Relaxed surfaces of BaPd3Sn (Imma)

Miller indices refer to the conventional cell with roughly a = 5.8 Å, b = 9.6 Å, c = 8.9 Å. A slab's termination, or an adsorbate's site, needn't be the most stable one. Unless it was free, the lattice is the bulk crystal's, which may come from another functional.

A (100) slab (6 Ba, 18 Pd and 6 Sn atoms), relaxed in r2SCAN:
30
Lattice="8.7897 0 0 0 9.5181 0 0 0 24.425" pbc="T T F"
Pd 1.506 0.309 8.356
Pd 7.284 9.209 8.356
Sn 4.395 0 9.115
Pd 3.229 2.367 9.277
Sn 4.395 4.759 9.317
Pd 5.56 7.151 9.277
Ba 8.227 2.411 9.397
Ba 0.563 7.107 9.397
Pd 2.242 4.423 10.792
Pd 6.548 5.095 10.792
Pd 2.299 0.272 10.852
Pd 6.49 9.246 10.852
Sn 0 0 12.213
Pd 1.167 2.364 12.213
Ba 4.72 2.36 12.213
Sn 0 4.759 12.213
Ba 4.069 7.158 12.213
Pd 7.623 7.154 12.213
Pd 2.299 0.272 13.573
Pd 2.242 4.423 13.633
Pd 6.548 5.095 13.633
Pd 6.49 9.246 13.573
Ba 8.227 2.411 15.028
Ba 0.563 7.107 15.028
Pd 3.229 2.367 15.148
Sn 4.395 4.759 15.108
Pd 5.56 7.151 15.148
Sn 4.395 0 15.31
Pd 1.506 0.309 16.069
Pd 7.284 9.209 16.069

A (100) slab with H added as an adsorbate (6 Ba, 1 H, 18 Pd and 6 Sn atoms), relaxed in r2SCAN with the first 18 atoms held:
31
Lattice="8.7897 0 0 0 9.5181 0 0 0 24.425" pbc="T T F"
Pd 1.506 0.309 7.106
Pd 7.284 9.209 7.106
Sn 4.395 0 7.865
Pd 3.229 2.367 8.027
Pd 5.56 7.151 8.027
Ba 8.227 2.411 8.147
Sn 4.395 4.759 8.067
Ba 0.563 7.107 8.147
Pd 2.242 4.423 9.542
Pd 6.548 5.095 9.542
Pd 2.299 0.272 9.602
Pd 6.49 9.246 9.602
Sn 0 0 10.963
Pd 1.167 2.364 10.963
Ba 4.72 2.36 10.963
Sn 0 4.759 10.963
Ba 4.069 7.158 10.963
Pd 7.623 7.154 10.963
Pd 2.334 0.268 12.318
Pd 6.456 9.249 12.318
Pd 2.248 4.436 12.366
Pd 6.54 5.082 12.364
Ba 8.328 2.359 13.786
Sn 4.395 4.759 13.85
Ba 0.461 7.156 13.787
Pd 3.255 2.377 13.86
Pd 5.535 7.139 13.86
Sn 4.395 -0.001 14.106
Pd 1.718 0.261 14.923
Pd 7.072 9.254 14.923
H 0 0 15.406
